Relaxed structures: Pm-3m ZrRh3(100) on C2/m CuAl(001)

3 cells of ZrRh3(100) on 2 of CuAl(001), with [010] along [010]; the film is strained by +3.6% and +1.4% in the plane and −2.4% along its normal. The learned potential PET-MAD placed the film on the substrate, for up to three pairs of terminations. DFT then relaxed up to 6 Å on each side of the interface, with the rest of the substrate held and the rest of the film rigid, and the same atoms of each slab alone.

The interface (30 Al, 30 Cu, 27 Rh and 9 Zr atoms), relaxed in r2SCAN+rVV10:
96
Lattice="4.0622 0 0 0 11.932 0 0 0 40.32" pbc="T T F"
Cu 4.061 2.421 6.957
Cu 2.027 4.031 7.004
Cu 2.03 8.387 6.957
Cu 4.058 9.997 7.004
Al 4.059 0.181 8.083
Al 2.028 6.147 8.083
Al 2.029 2.011 8.155
Al 4.06 7.977 8.155
Al 4.056 4.26 8.493
Al 2.025 10.226 8.493
Cu 2.03 0.346 9.823
Cu 4.06 1.959 9.82
Cu 4.061 6.312 9.823
Cu 2.029 7.925 9.82
Al 2.031 5.558 11.043
Al 4.062 11.524 11.043
Al 2.03 2.704 11.096
Cu 4.059 4.131 11.085
Al 4.061 8.67 11.096
Cu 2.028 10.097 11.085
Cu 2.031 0.349 12.35
Cu 0 1.987 12.418
Cu 0 6.315 12.35
Cu 2.031 7.953 12.418
Al 0 4.069 13.662
Al 2.031 10.035 13.662
Al 0 0.113 13.877
Al 2.031 6.079 13.877
Al 2.031 2.123 14.093
Al 0 8.088 14.093
Cu 2.031 4.204 15.337
Cu 0 10.17 15.337
Cu 0 5.842 15.405
Cu 2.031 11.808 15.405
Al 0 0.62 16.708
Cu 2.031 2.064 16.683
Al 0 3.508 16.657
Al 2.031 6.586 16.708
Cu 0 8.03 16.683
Al 2.031 9.474 16.657
Cu 2.032 4.227 17.97
Cu 0 5.871 17.994
Cu 0.001 10.197 17.967
Cu 2.031 11.843 18.006
Al 2.032 1.965 19.306
Al 0.001 7.928 19.28
Al 0.001 4.045 19.513
Al 2.032 10.007 19.518
Al 0.001 0.053 19.668
Al 2.032 6.018 19.666
Cu 0.002 2.107 20.916
Cu 2.033 3.813 20.926
Cu 2.033 8.064 20.914
Cu 0.002 9.765 20.923
Cu 2.034 5.928 22.21
Cu 0.002 11.895 22.197
Al 2.033 1.809 22.433
Al 0.002 4.115 22.449
Al 0.002 7.746 22.424
Al 2.033 10.064 22.447
Rh 0.002 1.954 23.843
Rh 2.034 7.918 23.838
Rh 2.033 3.953 23.87
Rh 0.002 9.915 23.868
Rh 0.003 5.938 24.005
Rh 2.034 11.899 23.998
Rh 2.034 1.997 25.803
Zr 0.002 3.926 25.831
Rh 2.034 5.94 25.814
Zr 0.002 7.94 25.833
Rh 2.034 9.872 25.799
Zr 0.002 11.906 25.817
Rh 0.003 1.958 27.72
Rh 2.034 3.952 27.726
Rh 0.003 5.936 27.729
Rh 2.034 7.919 27.726
Rh 0.003 9.91 27.718
Rh 2.034 11.902 27.715
Rh 2.035 1.958 29.635
Zr 0.001 3.946 29.616
Rh 2.035 5.935 29.635
Zr 0.001 7.924 29.616
Rh 2.035 9.912 29.635
Zr 0.001 11.901 29.616
Rh 0.003 1.956 31.56
Rh 2.033 3.945 31.561
Rh 0.003 5.934 31.56
Rh 2.033 7.922 31.561
Rh 0.003 9.911 31.56
Rh 2.033 11.9 31.561
Zr 0.004 3.944 33.34
Zr 0.004 7.922 33.34
Zr 0.004 11.899 33.34
Rh 2.034 1.956 33.416
Rh 2.034 5.933 33.416
Rh 2.034 9.91 33.416

The strained slab of Pm-3m ZrRh3(100) alone (27 Rh and 9 Zr atoms), relaxed in r2SCAN+rVV10:
36
Lattice="4.0622 0 0 0 11.932 0 0 0 22.4" pbc="T T F"
Rh 0.004 1.956 6.481
Rh 2.035 3.944 6.477
Rh 0.004 5.933 6.481
Rh 2.035 7.921 6.477
Rh 0.004 9.911 6.481
Rh 2.035 11.899 6.477
Rh 2.035 1.956 8.31
Zr 0.004 3.945 8.272
Rh 2.035 5.933 8.31
Zr 0.004 7.922 8.272
Rh 2.035 9.91 8.31
Zr 0.004 11.899 8.272
Rh 0.004 1.956 10.208
Rh 2.035 3.944 10.194
Rh 0.004 5.933 10.208
Rh 2.035 7.922 10.194
Rh 0.004 9.911 10.208
Rh 2.035 11.899 10.194
Rh 2.037 1.956 12.104
Zr 0.002 3.945 12.085
Rh 2.037 5.933 12.104
Zr 0.002 7.922 12.085
Rh 2.037 9.911 12.104
Zr 0.002 11.899 12.085
Rh 0.004 1.955 14.029
Rh 2.035 3.943 14.029
Rh 0.004 5.932 14.029
Rh 2.035 7.92 14.029
Rh 0.004 9.909 14.029
Rh 2.035 11.898 14.029
Zr 0.005 3.942 15.809
Zr 0.005 7.92 15.809
Zr 0.005 11.897 15.809
Rh 2.035 1.954 15.885
Rh 2.035 5.931 15.885
Rh 2.035 9.909 15.885

The interface (30 Al, 30 Cu, 27 Rh and 9 Zr atoms), relaxed in r2SCAN+rVV10:
96
Lattice="4.0622 0 0 0 11.932 0 0 0 40.32" pbc="T T F"
Cu 4.061 2.421 6.849
Cu 2.03 8.387 6.849
Cu 2.027 4.031 6.896
Cu 4.058 9.997 6.896
Al 4.059 0.181 7.975
Al 2.029 2.011 8.047
Al 2.028 6.147 7.975
Al 4.06 7.977 8.047
Al 4.056 4.26 8.385
Al 2.025 10.226 8.385
Cu 2.03 0.346 9.715
Cu 4.06 1.959 9.712
Cu 4.061 6.312 9.715
Cu 2.029 7.925 9.712
Al 2.031 5.558 10.935
Al 4.062 11.524 10.935
Al 2.03 2.704 10.988
Cu 4.059 4.131 10.977
Al 4.061 8.67 10.988
Cu 2.028 10.097 10.977
Cu 2.031 0.349 12.242
Cu 0 6.315 12.242
Cu 0 1.987 12.31
Cu 2.031 7.953 12.31
Al 0 4.069 13.554
Al 2.031 10.035 13.554
Al 0 0.113 13.769
Al 2.031 6.079 13.769
Al 2.031 2.123 13.985
Al 0 8.088 13.985
Cu 2.031 4.204 15.229
Cu 0 10.17 15.229
Cu 0 5.842 15.296
Cu 2.031 11.808 15.296
Al 0 3.508 16.549
Al 2.031 9.474 16.549
Al 0 0.62 16.6
Cu 2.031 2.064 16.574
Al 2.031 6.586 16.6
Cu 0 8.03 16.574
Cu 0 10.209 17.847
Cu 2.031 4.221 17.885
Cu 0 5.872 17.886
Cu 2.031 11.838 17.909
Al 2.032 1.946 19.191
Al 0.001 7.942 19.157
Al 0.001 4.015 19.371
Al 2.032 9.989 19.406
Al 0.001 0.031 19.6
Al 2.032 6.016 19.577
Cu 2.032 3.798 20.794
Cu 2.032 8.056 20.795
Cu 0.001 2.11 20.854
Cu 0.001 9.736 20.879
Al 2.032 1.729 22.213
Al 0.001 4.276 22.201
Cu 2.032 5.919 22.156
Al 0.001 7.556 22.166
Cu 0.001 11.88 22.172
Al 2.032 10.112 22.25
Rh 0.001 2.016 23.841
Rh 0.001 9.85 23.902
Rh 0.001 5.925 24.063
Zr 2.032 7.874 24.245
Zr 2.032 3.971 24.267
Zr 2.032 11.897 24.379
Rh 2.032 1.971 26.021
Rh 0.001 3.919 26.007
Rh 2.032 5.929 26.023
Rh 0.001 7.93 26.009
Rh 2.032 9.874 26.007
Rh 0.001 11.897 26.013
Rh 0.001 1.944 27.963
Zr 2.032 3.939 27.956
Rh 0.001 5.924 27.968
Zr 2.032 7.915 27.954
Rh 0.001 9.911 27.958
Zr 2.032 11.892 27.959
Rh 2.033 1.951 29.843
Rh 0.001 3.937 29.847
Rh 2.033 5.928 29.843
Rh 0.001 7.915 29.847
Rh 2.033 9.905 29.843
Rh 0.001 11.892 29.847
Rh 0.002 1.95 31.783
Zr 2.033 3.941 31.755
Rh 0.002 5.927 31.783
Zr 2.033 7.918 31.755
Rh 0.002 9.904 31.783
Zr 2.033 11.896 31.755
Rh 2.033 1.951 33.531
Rh 0.003 3.933 33.535
Rh 2.033 5.928 33.531
Rh 0.003 7.911 33.535
Rh 2.033 9.906 33.531
Rh 0.003 11.888 33.535

The strained slab of Pm-3m ZrRh3(100) alone (27 Rh and 9 Zr atoms), relaxed in r2SCAN+rVV10:
36
Lattice="4.0622 0 0 0 11.932 0 0 0 22.4" pbc="T T F"
Rh 0.003 1.955 6.524
Rh 0.003 5.933 6.524
Rh 0.003 9.91 6.524
Zr 2.034 3.944 6.585
Zr 2.034 7.921 6.585
Zr 2.034 11.899 6.585
Rh 2.034 1.955 8.368
Rh 0.003 3.944 8.37
Rh 2.034 5.933 8.368
Rh 0.003 7.921 8.37
Rh 2.034 9.91 8.368
Rh 0.003 11.899 8.37
Rh 0.004 1.955 10.335
Zr 2.034 3.944 10.284
Rh 0.004 5.932 10.335
Zr 2.034 7.922 10.284
Rh 0.004 9.91 10.335
Zr 2.034 11.899 10.284
Rh 2.035 1.956 12.192
Rh 0.003 3.943 12.196
Rh 2.035 5.934 12.192
Rh 0.003 7.92 12.196
Rh 2.035 9.911 12.192
Rh 0.003 11.898 12.196
Rh 0.004 1.955 14.132
Zr 2.035 3.947 14.104
Rh 0.004 5.933 14.132
Zr 2.035 7.924 14.104
Rh 0.004 9.91 14.132
Zr 2.035 11.901 14.104
Rh 2.035 1.957 15.88
Rh 0.005 3.939 15.884
Rh 2.035 5.934 15.88
Rh 0.005 7.917 15.884
Rh 2.035 9.912 15.88
Rh 0.005 11.894 15.884

The interface (30 Al, 30 Cu, 27 Rh and 9 Zr atoms), relaxed in r2SCAN+rVV10:
96
Lattice="4.0622 0 0 0 11.932 0 0 0 40.32" pbc="T T F"
Cu 4.055 0.29 7.102
Al 2.024 1.685 7.096
Cu 2.024 6.256 7.102
Al 4.056 7.652 7.096
Al 4.056 4.882 7.241
Al 2.025 10.848 7.241
Cu 4.058 2.494 8.246
Cu 2.026 8.46 8.246
Cu 2.026 4.038 8.293
Cu 4.057 10.004 8.293
Al 0 0.186 9.588
Al 2.031 6.152 9.588
Al 2.03 2.207 9.833
Al 4.061 8.173 9.833
Al 4.058 4.18 10.079
Al 2.027 10.146 10.079
Cu 2.03 0.324 11.294
Cu 4.061 1.933 11.328
Cu 4.061 6.29 11.294
Cu 2.03 7.899 11.328
Al 2.031 2.684 12.635
Cu 0 4.128 12.609
Al 2.031 5.571 12.583
Al 0 8.65 12.635
Cu 2.031 10.094 12.609
Al 0 11.537 12.583
Cu 2.031 0.349 13.887
Cu 0 6.315 13.887
Cu 0 1.987 13.954
Cu 2.031 7.953 13.954
Al 0 4.069 15.198
Al 2.031 10.035 15.198
Al 0 0.113 15.414
Al 2.031 6.079 15.414
Al 2.031 2.123 15.629
Al 0 8.088 15.629
Cu 2.031 4.204 16.873
Cu 0 5.842 16.941
Cu 0 10.17 16.873
Cu 2.031 11.808 16.941
Cu 2.032 2.053 18.212
Al 0.001 3.49 18.202
Cu 0.001 8.024 18.214
Al 2.032 9.468 18.213
Al 0.001 0.615 18.27
Al 2.032 6.584 18.251
Cu 2.032 4.202 19.51
Cu 0.001 5.844 19.494
Cu 0.001 10.168 19.529
Cu 2.032 11.809 19.508
Al 2.033 1.916 20.839
Al 0.002 7.884 20.824
Al 0.002 4.091 21.089
Al 2.033 10.081 21.138
Al 0.002 0.034 21.235
Al 2.033 5.996 21.193
Cu 0.002 2.073 22.335
Cu 2.033 3.846 22.311
Cu 2.033 8.008 22.309
Cu 0.002 9.78 22.342
Rh 2.033 1.842 23.831
Rh 0.002 4.076 23.824
Rh 2.033 5.925 23.847
Rh 2.033 10.003 23.84
Rh 0.002 11.894 23.809
Rh 0.002 7.793 23.854
Rh 0.002 1.946 25.669
Zr 2.033 3.866 25.704
Rh 0.002 5.924 25.729
Zr 2.033 7.971 25.719
Rh 0.002 9.894 25.678
Zr 2.033 11.892 25.738
Rh 2.034 1.948 27.621
Rh 0.002 3.928 27.61
Rh 2.034 5.92 27.591
Rh 0.002 7.919 27.618
Rh 2.034 9.901 27.626
Rh 0.002 11.889 27.604
Rh 0.004 1.947 29.524
Zr 2.032 3.935 29.506
Rh 0.004 5.924 29.524
Zr 2.032 7.913 29.506
Rh 0.004 9.901 29.524
Zr 2.032 11.89 29.506
Rh 2.034 1.945 31.45
Rh 2.034 5.922 31.45
Rh 2.034 9.9 31.45
Rh 0.002 3.934 31.45
Rh 0.002 7.911 31.45
Rh 0.002 11.888 31.45
Zr 2.035 3.933 33.23
Zr 2.035 7.91 33.23
Zr 2.035 11.888 33.23
Rh 0.003 1.945 33.306
Rh 0.003 5.922 33.306
Rh 0.003 9.899 33.306
